Relaxed structures from a DFT study of a C dangling bond (backed by three Si) near the interface of SiO2 on the polar faces of 4H-SiC

They can include metastable forms and reference structures, such as a clean host or a free molecule. Learned potentials proposed many of the starting structures, and made any amorphous part.

A reaction's end (C91H8O63Si120), relaxed in r2SCAN:
282
Lattice="11.0972 0 0 -0.4268 11.089 0 -0.8096 0.6209 25.9901" pbc="T T T"
C 4.07 4.632 0.5
C 3.18 7.63 0.618
C 7.968 1.043 0.741
C 4.937 1.637 0.659
C 0.979 5.312 0.74
C 6.159 6.87 0.714
C 8.285 9.047 0.707
C 10.862 0.118 0.764
C 1.891 2.39 0.761
C 10.018 3.059 0.777
C 7.04 3.894 0.776
C 9.183 6.075 0.818
C 0.188 8.307 0.769
C 5.311 9.824 0.789
C 2.322 10.567 0.752
Si 3.629 2.898 1.24
Si 2.762 5.864 1.164
Si 5.74 5.128 1.301
Si 4.867 8.099 1.343
Si 1.836 8.809 1.301
Si 7.038 10.329 1.289
Si 1.468 0.663 1.379
Si 6.601 2.176 1.353
Si 0.613 3.588 1.388
Si 8.743 4.312 1.393
Si -0.191 6.671 1.384
Si 7.852 7.348 1.361
Si 10.048 9.47 1.356
Si 4.028 11.042 1.368
Si 9.646 1.361 1.496
C 2.755 5.848 3.119
C 6.599 2.155 3.237
C 3.624 2.903 3.165
C 5.731 5.115 3.195
C 7.883 7.324 3.23
C 4.883 8.078 3.221
C 1.919 8.813 3.225
C 7.037 10.318 3.199
C 4.038 11.04 3.245
C 1.473 0.673 3.259
C 9.606 1.395 3.329
C 0.622 3.613 3.261
C 8.739 4.361 3.258
C -0.228 6.568 3.266
C 9.997 9.537 3.261
Si 5.312 3.39 3.845
Si 2.344 4.133 3.819
Si 4.448 6.348 3.823
Si 1.492 7.085 3.833
Si 6.594 8.578 3.839
Si 6.171 0.433 3.864
Si 3.186 1.181 3.858
Si 0.216 1.898 3.919
Si 8.304 2.636 3.89
Si 10.452 4.856 3.885
Si 7.443 5.599 3.853
Si 9.598 7.815 3.879
Si 3.602 9.31 3.866
Si 0.623 10.024 3.872
Si 8.735 10.755 3.901
C 5.315 3.385 5.744
C 2.345 4.13 5.732
C 7.445 5.601 5.744
C 4.456 6.348 5.728
C 1.493 7.077 5.739
C 6.594 8.569 5.737
C 6.172 0.422 5.756
C 3.186 1.177 5.761
C 0.203 1.901 5.795
C 8.299 2.638 5.77
C 10.444 4.853 5.768
C 9.587 7.812 5.767
C 3.612 9.309 5.764
C 0.625 10.034 5.773
C 8.725 10.763 5.783
Si 1.483 0.671 6.403
Si 9.581 1.401 6.389
Si 6.588 2.143 6.38
Si 3.614 2.897 6.387
Si 0.641 3.633 6.381
Si 8.731 4.366 6.373
Si 5.731 5.116 6.361
Si 2.761 5.85 6.379
Si -0.214 6.583 6.368
Si 7.87 7.333 6.363
Si 4.887 8.072 6.372
Si 1.909 8.802 6.386
Si 10.014 9.537 6.396
Si 7.018 10.284 6.398
Si 4.039 11.03 6.393
C 5.728 5.117 8.246
C -0.212 6.587 8.248
C 7.864 7.338 8.241
C 1.48 0.676 8.295
C 9.578 1.398 8.262
C 6.583 2.133 8.264
C 3.614 2.892 8.288
C 0.645 3.634 8.261
C 8.732 4.364 8.252
C 2.76 5.848 8.28
C 4.888 8.069 8.269
C 1.908 8.802 8.28
C 10.012 9.541 8.284
C 7.015 10.285 8.291
C 4.036 11.027 8.291
Si 6.994 3.864 8.843
Si 9.164 6.12 8.832
Si 7.875 0.923 8.92
Si 4.883 1.658 8.943
Si 1.91 2.407 8.927
Si 10.04 3.113 8.856
Si 4.034 4.615 8.92
Si 1.053 5.353 8.913
Si 6.166 6.837 8.893
Si 3.189 7.572 8.919
Si 0.198 8.306 8.904
Si 8.298 9.052 8.907
Si 5.309 9.789 8.926
Si 2.332 10.528 8.918
Si -0.663 11.271 8.912
C 10.05 3.101 10.719
C 6.984 3.854 10.696
C 9.161 6.125 10.683
C 7.877 0.928 10.832
C 1.907 2.415 10.835
C 4.037 4.615 10.83
C 1.05 5.349 10.826
C 6.166 6.835 10.792
C 3.192 7.573 10.827
C 0.192 8.301 10.797
C 8.295 9.05 10.804
C 5.308 9.789 10.832
C 2.326 10.529 10.809
C -0.669 11.279 10.806
C 4.879 1.656 10.874
Si 8.731 4.36 11.114
Si 1.471 0.68 11.417
Si 5.77 5.098 11.399
Si -0.259 6.567 11.406
Si 7.881 7.304 11.398
Si 1.895 8.804 11.426
Si 10.012 9.548 11.405
Si 7.019 10.284 11.449
Si 9.585 1.431 11.46
Si 6.604 2.169 11.459
Si 3.6 2.907 11.506
Si 0.603 3.627 11.463
Si 2.763 5.849 11.462
Si 4.9 8.065 11.471
Si 4.02 11.003 11.485
C 8.736 4.343 12.839
C 1.473 0.682 13.275
C 5.812 5.085 13.283
C -0.288 6.538 13.311
C 7.898 7.275 13.298
C 1.875 8.801 13.302
C 10.013 9.562 13.278
C 7.019 10.283 13.339
C 9.58 1.456 13.441
C 6.616 2.18 13.395
C 0.562 3.63 13.419
C 2.78 5.863 13.371
C 4.916 8.058 13.417
C 4.016 10.984 13.409
C 3.58 2.925 13.471
Si 7.633 5.442 13.814
Si 8.353 2.883 13.896
Si 10.193 4.797 13.865
Si 4.55 6.302 13.935
Si 1.417 7.077 13.908
Si 9.593 7.819 13.863
Si 0.615 10.049 13.895
Si 8.726 10.781 13.944
Si 6.166 0.43 13.972
Si 3.16 1.151 13.971
Si 0.221 1.879 14.002
Si 5.344 3.416 13.974
Si 6.658 8.53 13.976
Si 3.553 9.22 14.041
Si 2.243 4.198 14.051
C 8.717 4.411 15.165
H 1.256 7.153 15.355
O 9.534 7.951 15.496
O 0.667 10.216 15.543
O 6.054 0.43 15.589
O 2.952 1.034 15.605
O 5.505 3.626 15.609
O 4.78 6.166 15.568
O 6.982 8.568 15.612
O 8.73 10.524 15.579
O 0.419 1.665 15.665
O 1.985 4.48 15.671
O 3.323 8.943 15.661
Si 8.481 9.012 16.146
Si 1.523 0.552 16.227
H 8.697 4.451 16.251
Si 5.175 4.915 16.533
Si 6.207 0.746 17.15
H 10.38 1.738 17.112
Si 2.386 5.13 17.108
O 2.43 6.746 17.11
Si 3.068 8.242 17.116
O 7.433 1.781 17.328
O 3.868 4.566 17.423
O 4.867 1.46 17.737
O 6.261 5.284 17.669
O 8.743 8.956 17.717
O 4.529 8.172 17.796
O 1.207 11.51 17.829
O 6.059 10.406 17.878
O 9.998 1.52 17.974
O 2.076 9.105 18.064
O 1.484 4.577 18.335
Si 8.586 2.143 18.401
O 8.704 3.765 18.538
Si 5.561 9.064 18.645
O 8.93 6.474 18.713
Si 8.376 7.983 18.95
Si 1.455 10.324 18.931
Si 4.534 2.214 19.136
O 6.764 8.068 19.063
O 2.967 2.584 19.27
Si 5.859 5.04 19.261
O 5.46 3.486 19.42
Si 8.678 5.07 19.498
O 0.039 10.011 19.634
Si 1.861 3.687 19.651
H 4.811 5.939 19.735
O 8.133 1.441 19.791
O 4.826 9.548 19.988
O 0.502 2.992 20.201
O 7.203 5.227 20.15
O 2.475 10.672 20.163
O 4.953 1.158 20.278
O 9.036 8.574 20.29
O 9.771 4.861 20.666
Si 4.026 10.767 20.659
Si 10.082 9.686 20.814
O 2.427 4.618 20.882
Si 8.647 1.149 21.29
Si -0.54 3.591 21.302
O 9.238 10.973 21.314
O 9.5 2.462 21.738
O 1.057 6.674 21.739
O -0.215 9.024 22.061
O 7.329 0.901 22.225
Si 1.651 5.224 22.174
O 4.46 10.681 22.215
O 0.388 4.217 22.504
Si 0.236 7.646 22.744
Si 5.594 11.479 23.063
O 9.985 6.806 23.191
O 2.542 5.458 23.506
O 5.249 1.506 23.908
O 1.223 7.888 23.997
O 8.866 4.431 24.066
O 4.188 3.691 24.233
O 6.105 10.481 24.224
O 9.796 2.036 24.323
O 5.077 6.01 24.309
O 3.987 8.249 24.269
O 2.392 10.13 24.327
O 8.683 10.439 24.304
O 0.018 11.267 24.298
O 2.638 1.598 24.368
Si 9.676 5.806 24.402
O 6.811 8.137 24.366
Si 3.692 5.152 24.612
Si 4.093 2.196 24.775
H 7.777 7.253 24.786
Si 2.459 8.582 24.77
Si 5.3 7.516 24.858
Si 7.347 9.712 24.865
Si 1.503 11.331 24.905
Si 9.667 11.626 24.899
Si 8.816 3.101 25.05
O 7.464 2.121 25.322
O -0.083 5.68 25.289
O 8.498 6.664 25.288
H 1.003 3.018 25.656
H 6.256 4.487 25.672
H 4.466 10.458 25.687

A reaction's end (C91H8O63Si120), relaxed in r2SCAN:
282
Lattice="11.0972 0 0 -0.4268 11.089 0 -0.8096 0.6209 25.9901" pbc="T T T"
C 4.055 4.631 0.509
C 4.928 1.628 0.641
C 3.156 7.611 0.642
C 7.953 1.04 0.736
C 1.884 2.377 0.745
C 6.149 6.859 0.697
C 8.271 9.027 0.694
C 2.31 10.545 0.741
C 10.844 0.106 0.752
C 10.008 3.058 0.765
C 7.029 3.888 0.779
C 0.977 5.321 0.786
C 9.172 6.064 0.824
C 0.18 8.292 0.775
C 5.293 9.809 0.776
Si 3.624 2.888 1.232
Si 2.775 5.856 1.213
Si 6.59 2.171 1.349
Si 5.738 5.129 1.298
Si 7.848 7.33 1.349
Si 4.867 8.083 1.336
Si 1.819 8.798 1.317
Si 10.025 9.454 1.342
Si 7.031 10.313 1.267
Si 1.453 0.645 1.362
Si 0.6 3.566 1.372
Si 8.731 4.32 1.4
Si -0.231 6.672 1.41
Si 4.018 11.031 1.354
Si 9.633 1.351 1.487
C 2.748 5.842 3.14
C 1.464 0.666 3.247
C 6.588 2.149 3.234
C 3.615 2.896 3.159
C 0.615 3.614 3.246
C 5.724 5.111 3.196
C 7.87 7.32 3.231
C 4.874 8.071 3.217
C 1.909 8.808 3.233
C 7.027 10.312 3.188
C 4.029 11.033 3.234
C 9.597 1.39 3.321
C 8.729 4.351 3.266
C -0.236 6.564 3.283
C 9.986 9.529 3.255
Si 3.178 1.172 3.85
Si 5.305 3.385 3.842
Si 2.337 4.122 3.821
Si 4.448 6.344 3.83
Si 1.481 7.082 3.846
Si 6.588 8.572 3.835
Si 6.163 0.426 3.856
Si 0.207 1.892 3.909
Si 8.293 2.629 3.889
Si 10.439 4.85 3.887
Si 7.436 5.596 3.854
Si 9.581 7.811 3.882
Si 3.596 9.305 3.863
Si 0.61 10.018 3.869
Si 8.724 10.748 3.892
C 5.309 3.381 5.743
C 2.338 4.124 5.732
C 7.439 5.596 5.746
C 4.451 6.344 5.732
C 1.488 7.073 5.746
C 6.587 8.566 5.736
C 6.165 0.418 5.752
C 3.18 1.172 5.756
C 0.198 1.899 5.787
C 8.292 2.631 5.77
C 10.44 4.847 5.769
C 9.58 7.808 5.77
C 3.607 9.305 5.762
C 0.618 10.031 5.772
C 8.718 10.759 5.778
Si 1.477 0.668 6.399
Si 9.575 1.396 6.385
Si 6.582 2.137 6.378
Si 3.609 2.891 6.385
Si 0.635 3.628 6.381
Si 8.725 4.361 6.373
Si 5.727 5.112 6.363
Si 2.757 5.846 6.381
Si -0.221 6.579 6.37
Si 7.863 7.33 6.364
Si 4.882 8.07 6.373
Si 1.904 8.8 6.386
Si 10.007 9.534 6.396
Si 7.012 10.28 6.395
Si 4.034 11.026 6.39
C 5.725 5.114 8.248
C -0.215 6.584 8.25
C 7.86 7.335 8.242
C 1.477 0.674 8.293
C 9.576 1.395 8.26
C 6.579 2.13 8.263
C 3.611 2.888 8.287
C 0.642 3.63 8.261
C 8.729 4.361 8.253
C 2.757 5.844 8.282
C 4.885 8.067 8.27
C 1.905 8.8 8.281
C 10.009 9.539 8.284
C 7.012 10.283 8.29
C 4.032 11.024 8.29
Si 6.991 3.861 8.843
Si 9.16 6.118 8.833
Si 7.873 0.921 8.919
Si 4.881 1.655 8.942
Si 1.908 2.404 8.927
Si 10.037 3.11 8.855
Si 4.031 4.612 8.921
Si 1.05 5.35 8.914
Si 6.163 6.835 8.894
Si 3.186 7.569 8.92
Si 0.195 8.304 8.905
Si 8.295 9.05 8.908
Si 5.307 9.787 8.925
Si 2.329 10.526 8.918
Si -0.666 11.269 8.911
C 10.05 3.1 10.719
C 6.984 3.852 10.696
C 9.161 6.124 10.684
C 7.877 0.927 10.832
C 1.906 2.413 10.836
C 4.037 4.614 10.831
C 1.05 5.347 10.827
C 6.165 6.834 10.794
C 3.191 7.572 10.829
C 0.192 8.3 10.799
C 8.295 9.049 10.806
C 5.309 9.788 10.833
C 2.325 10.528 10.81
C -0.669 11.278 10.806
C 4.879 1.655 10.874
Si 8.731 4.359 11.114
Si 1.471 0.679 11.418
Si 5.77 5.096 11.399
Si -0.259 6.566 11.408
Si 7.881 7.304 11.4
Si 1.895 8.803 11.428
Si 10.012 9.547 11.407
Si 7.019 10.283 11.449
Si 9.586 1.43 11.46
Si 6.605 2.168 11.459
Si 3.6 2.905 11.506
Si 0.603 3.626 11.464
Si 2.763 5.848 11.463
Si 4.901 8.064 11.472
Si 4.021 11.002 11.486
C 8.738 4.343 12.839
C 1.476 0.682 13.278
C 5.814 5.085 13.283
C -0.286 6.539 13.313
C 7.9 7.276 13.3
C 1.878 8.801 13.306
C 10.016 9.563 13.28
C 7.021 10.284 13.341
C 9.584 1.457 13.443
C 6.619 2.18 13.395
C 0.565 3.631 13.422
C 2.783 5.863 13.372
C 4.919 8.059 13.418
C 4.019 10.985 13.41
C 3.583 2.925 13.472
Si 7.636 5.443 13.814
Si 8.355 2.883 13.896
Si 10.195 4.798 13.867
Si 4.553 6.303 13.935
Si 1.421 7.077 13.911
Si 9.596 7.82 13.865
Si 0.618 10.05 13.9
Si 8.729 10.783 13.944
Si 6.169 0.431 13.975
Si 3.164 1.152 13.972
Si 0.225 1.879 14.005
Si 5.347 3.416 13.974
Si 6.662 8.532 13.979
Si 3.557 9.221 14.043
Si 2.248 4.199 14.053
C 8.718 4.411 15.165
H 1.262 7.151 15.358
O 9.538 7.955 15.498
O 0.674 10.218 15.549
O 6.057 0.434 15.593
O 2.962 1.035 15.606
O 5.51 3.627 15.609
O 4.789 6.168 15.569
O 6.988 8.572 15.616
O 8.734 10.53 15.579
O 0.43 1.666 15.669
O 1.999 4.485 15.674
O 3.335 8.948 15.665
Si 8.487 9.018 16.147
Si 1.535 0.554 16.231
H 8.698 4.453 16.25
Si 5.188 4.918 16.533
H 10.401 1.74 17.103
Si 2.404 5.138 17.108
O 2.449 6.755 17.114
Si 3.09 8.25 17.123
Si 6.223 0.753 17.152
O 7.449 1.792 17.318
O 3.884 4.574 17.428
O 6.28 5.288 17.663
O 8.759 8.973 17.718
O 1.658 0.427 17.834
O 4.887 1.46 17.754
O 4.552 8.184 17.802
O 6.085 10.415 17.882
O 10.015 1.529 17.966
O 2.103 9.114 18.077
O 1.502 4.585 18.335
Si 8.605 2.158 18.387
O 8.73 3.78 18.52
O 8.955 6.491 18.703
Si 5.585 9.076 18.653
Si 1.491 10.338 18.943
Si 8.4 7.998 18.95
O 6.789 8.081 19.072
Si 4.563 2.22 19.152
O 2.998 2.602 19.287
Si 5.887 5.047 19.258
O 5.492 3.492 19.422
Si 8.706 5.084 19.483
O 0.075 10.026 19.649
Si 1.888 3.704 19.652
H 4.839 5.944 19.735
O 8.151 1.463 19.78
O 4.855 9.562 19.997
O 7.233 5.238 20.141
O 0.533 3.003 20.204
O 2.509 10.682 20.177
O 4.978 1.171 20.301
O 9.075 8.584 20.289
O 9.805 4.88 20.646
Si 4.061 10.776 20.684
Si -0.997 9.714 20.812
O 2.444 4.658 20.876
Si 8.664 1.175 21.28
Si -0.517 3.608 21.292
O 9.257 10.999 21.301
O 9.52 2.486 21.726
O 1.046 6.706 21.733
O -0.206 9.057 22.082
O 7.351 0.929 22.212
Si 1.658 5.252 22.163
O 4.507 10.684 22.239
O 0.409 4.238 22.495
Si 0.178 7.649 22.714
Si 5.623 11.533 23.076
O 9.943 6.804 23.172
O 2.51 5.523 23.517
O 5.246 1.61 23.822
O 8.873 4.432 24.064
O 1.103 7.764 24.087
O 4.045 3.688 24.215
O 2.66 1.508 24.344
O 9.744 2.016 24.309
O 5.072 5.978 24.307
O 3.901 8.152 24.274
O 6.655 8.248 24.268
O 2.268 10.027 24.279
O 8.675 10.39 24.295
O 6.137 10.652 24.313
O -0.014 11.281 24.287
Si 9.472 5.897 24.406
Si 3.671 5.172 24.615
Si 4.075 2.189 24.748
H 0.505 6.58 24.822
Si 5.307 7.507 24.823
Si 2.412 8.518 24.799
Si 7.306 9.674 24.837
Si 1.471 11.281 24.891
Si 9.623 11.602 24.883
Si 8.79 3.097 25.044
O -0.068 5.838 25.237
O 7.428 2.146 25.323
O 8.453 6.683 25.346
H 1.003 2.993 25.638
H 6.253 4.497 25.675
H 4.454 10.436 25.673

A reaction's end (C91H8O63Si120), relaxed in r2SCAN:
282
Lattice="11.0972 0 0 -0.4268 11.089 0 -0.8096 0.6209 25.9901" pbc="T T T"
C 4.054 4.63 0.498
C 4.927 1.633 0.648
C 3.163 7.621 0.63
C 7.955 1.039 0.74
C 0.96 5.307 0.724
C 6.154 6.86 0.695
C 8.288 9.028 0.683
C 10.845 0.111 0.775
C 1.879 2.384 0.758
C 10.007 3.051 0.782
C 7.031 3.889 0.778
C 9.178 6.066 0.812
C 0.182 8.3 0.765
C 5.305 9.812 0.769
C 2.313 10.555 0.752
Si 3.62 2.898 1.236
Si 2.74 5.854 1.164
Si 5.732 5.125 1.292
Si 4.863 8.082 1.329
Si 1.827 8.795 1.311
Si 7.033 10.32 1.268
Si 1.471 0.661 1.385
Si 6.59 2.176 1.352
Si 0.6 3.59 1.382
Si 8.735 4.326 1.398
Si -0.214 6.655 1.384
Si 7.856 7.312 1.352
Si 10.041 9.447 1.357
Si 4.027 11.035 1.359
Si 9.624 1.37 1.502
C 2.744 5.841 3.12
C 6.589 2.15 3.236
C 3.615 2.897 3.162
C 5.722 5.111 3.192
C 7.871 7.322 3.229
C 4.875 8.072 3.212
C 1.91 8.807 3.229
C 7.03 10.309 3.184
C 4.032 11.033 3.236
C 1.464 0.666 3.258
C 9.596 1.389 3.331
C 0.613 3.608 3.259
C 8.73 4.354 3.266
C -0.232 6.566 3.272
C 9.987 9.53 3.257
Si 5.304 3.387 3.842
Si 2.334 4.127 3.818
Si 4.44 6.341 3.818
Si 1.483 7.077 3.837
Si 6.587 8.57 3.833
Si 6.166 0.426 3.857
Si 3.181 1.176 3.854
Si 0.207 1.896 3.918
Si 8.293 2.634 3.892
Si 10.443 4.853 3.885
Si 7.434 5.595 3.852
Si 9.587 7.805 3.877
Si 3.597 9.303 3.861
Si 0.615 10.015 3.872
Si 8.724 10.748 3.896
C 5.309 3.381 5.744
C 2.339 4.125 5.732
C 7.438 5.597 5.745
C 4.449 6.343 5.726
C 1.488 7.072 5.742
C 6.587 8.566 5.735
C 6.166 0.417 5.752
C 3.181 1.172 5.758
C 0.197 1.896 5.794
C 8.293 2.632 5.772
C 10.439 4.848 5.769
C 9.581 7.807 5.767
C 3.607 9.304 5.761
C 0.617 10.03 5.773
C 8.717 10.757 5.781
Si 1.477 0.666 6.402
Si 9.575 1.395 6.388
Si 6.582 2.137 6.378
Si 3.608 2.893 6.386
Si 0.635 3.629 6.381
Si 8.725 4.362 6.373
Si 5.725 5.112 6.36
Si 2.756 5.846 6.379
Si -0.22 6.579 6.368
Si 7.863 7.329 6.362
Si 4.881 8.068 6.37
Si 1.904 8.797 6.385
Si 10.006 9.532 6.396
Si 7.011 10.278 6.396
Si 4.034 11.024 6.39
C 5.723 5.113 8.247
C -0.216 6.584 8.249
C 7.859 7.334 8.241
C 1.476 0.672 8.295
C 9.574 1.394 8.263
C 6.578 2.129 8.263
C 3.61 2.887 8.288
C 0.641 3.629 8.262
C 8.727 4.36 8.253
C 2.756 5.843 8.281
C 4.884 8.065 8.269
C 1.904 8.799 8.281
C 10.008 9.537 8.285
C 7.011 10.281 8.29
C 4.031 11.023 8.29
Si 6.989 3.86 8.842
Si 9.16 6.117 8.832
Si 7.871 0.92 8.919
Si 4.879 1.653 8.942
Si 1.906 2.402 8.928
Si 10.036 3.109 8.855
Si 4.03 4.611 8.92
Si 1.049 5.349 8.913
Si 6.161 6.833 8.893
Si 3.185 7.568 8.919
Si 0.195 8.303 8.904
Si 8.294 9.048 8.907
Si 5.305 9.786 8.925
Si 2.328 10.524 8.919
Si -0.667 11.268 8.912
C 10.048 3.098 10.719
C 6.982 3.851 10.696
C 9.159 6.122 10.683
C 7.875 0.925 10.833
C 1.905 2.411 10.838
C 4.035 4.611 10.831
C 1.048 5.345 10.827
C 6.163 6.832 10.794
C 3.19 7.57 10.829
C 0.191 8.298 10.799
C 8.293 9.048 10.806
C 5.306 9.786 10.833
C 2.324 10.526 10.811
C -0.67 11.277 10.808
C 4.877 1.652 10.875
Si 8.729 4.357 11.113
Si 1.469 0.677 11.421
Si 5.768 5.095 11.399
Si -0.26 6.564 11.406
Si 7.879 7.302 11.399
Si 1.893 8.801 11.429
Si 10.011 9.545 11.406
Si 7.017 10.281 11.449
Si 9.585 1.429 11.46
Si 6.603 2.166 11.459
Si 3.598 2.902 11.507
Si 0.601 3.624 11.465
Si 2.761 5.846 11.462
Si 4.898 8.062 11.472
Si 4.018 11 11.487
C 8.736 4.341 12.838
C 1.474 0.678 13.282
C 5.812 5.082 13.283
C -0.288 6.536 13.312
C 7.897 7.274 13.299
C 1.875 8.798 13.308
C 10.013 9.561 13.279
C 7.018 10.282 13.341
C 9.582 1.456 13.443
C 6.617 2.178 13.395
C 0.563 3.627 13.424
C 2.78 5.861 13.371
C 4.916 8.057 13.42
C 4.016 10.982 13.413
C 3.58 2.921 13.475
Si 7.633 5.44 13.813
Si 8.353 2.881 13.895
Si 10.192 4.795 13.866
Si 4.551 6.3 13.935
Si 1.418 7.074 13.91
Si 9.593 7.817 13.862
Si 0.615 10.046 13.902
Si 8.726 10.782 13.941
Si 6.165 0.43 13.974
Si 3.16 1.147 13.979
Si 0.224 1.875 14.008
Si 5.345 3.413 13.974
Si 6.659 8.53 13.978
Si 3.553 9.218 14.046
Si 2.246 4.196 14.052
C 8.716 4.409 15.164
H 1.26 7.146 15.358
O 9.537 7.954 15.496
O 6.045 0.435 15.593
O 2.956 1.025 15.615
O 5.506 3.623 15.61
O 4.786 6.165 15.569
O 6.987 8.572 15.615
O 0.668 10.21 15.553
O 8.732 10.531 15.577
O 0.429 1.659 15.674
O 2.001 4.48 15.672
O 3.325 8.947 15.669
Si 8.487 9.02 16.141
Si 1.53 0.542 16.242
H 8.695 4.451 16.25
Si 5.186 4.915 16.532
H 10.404 1.745 17.084
Si 2.403 5.133 17.106
O 2.445 6.75 17.114
Si 3.08 8.246 17.126
Si 6.22 0.75 17.151
O 7.444 1.792 17.309
O 3.884 4.572 17.43
O 6.28 5.287 17.659
O 8.765 8.978 17.711
O 4.886 1.448 17.772
O 4.541 8.186 17.805
O 10.016 1.53 17.945
O 6.091 10.41 17.873
O 1.216 11.494 17.85
O 2.091 9.099 18.091
O 1.498 4.575 18.327
Si 8.608 2.161 18.367
O 8.729 3.781 18.505
Si 5.588 9.072 18.642
O 8.963 6.488 18.685
Si 8.399 7.99 18.93
O 6.788 8.065 19.045
Si 1.497 10.325 18.966
Si 4.569 2.22 19.166
O 3.008 2.612 19.306
Si 5.893 5.045 19.255
O 5.509 3.486 19.421
Si 8.712 5.084 19.47
Si 1.89 3.714 19.657
H 4.842 5.935 19.736
O 0.103 10.006 19.726
O 8.166 1.46 19.762
O 4.884 9.563 19.998
O 7.243 5.243 20.131
O 0.541 2.996 20.201
O 2.535 10.672 20.184
O 4.984 1.175 20.322
O 9.058 8.584 20.272
O 9.815 4.876 20.625
Si 4.087 10.77 20.691
Si 10.076 9.695 20.834
O 2.423 4.691 20.867
Si 8.666 1.195 21.265
Si -0.505 3.616 21.286
O 9.223 10.983 21.33
O 9.537 2.484 21.719
O 1.006 6.726 21.742
O 7.352 0.984 22.201
Si 1.639 5.28 22.166
O -0.365 9.048 22.189
O 4.559 10.667 22.243
O 0.409 4.238 22.49
Si 0.159 7.626 22.789
Si 5.648 11.55 23.072
O 9.923 6.79 23.209
O 2.526 5.532 23.494
H 9.419 9.781 23.675
O 5.234 1.556 23.87
O 1.14 7.887 24.038
O 8.825 4.442 24.08
O 4.071 3.686 24.2
O 6.633 8.23 24.242
O 8.798 10.282 24.249
O 9.727 2.019 24.307
O 5.067 5.966 24.304
O 3.914 8.164 24.269
O 2.362 10.089 24.316
O 6.29 10.699 24.282
O 0.007 11.269 24.293
O 2.633 1.557 24.357
Si 9.558 5.868 24.484
Si 3.658 5.164 24.603
Si 4.069 2.201 24.762
Si 5.286 7.483 24.826
Si 2.416 8.54 24.782
Si 7.276 9.595 24.862
Si 1.51 11.301 24.91
Si 10.137 0.605 24.951
Si 8.773 3.131 25.054
O 7.432 2.144 25.33
O -0.122 5.661 25.282
O 8.463 6.71 25.341
H 0.997 3.019 25.652
H 6.254 4.499 25.674
H 4.451 10.444 25.666
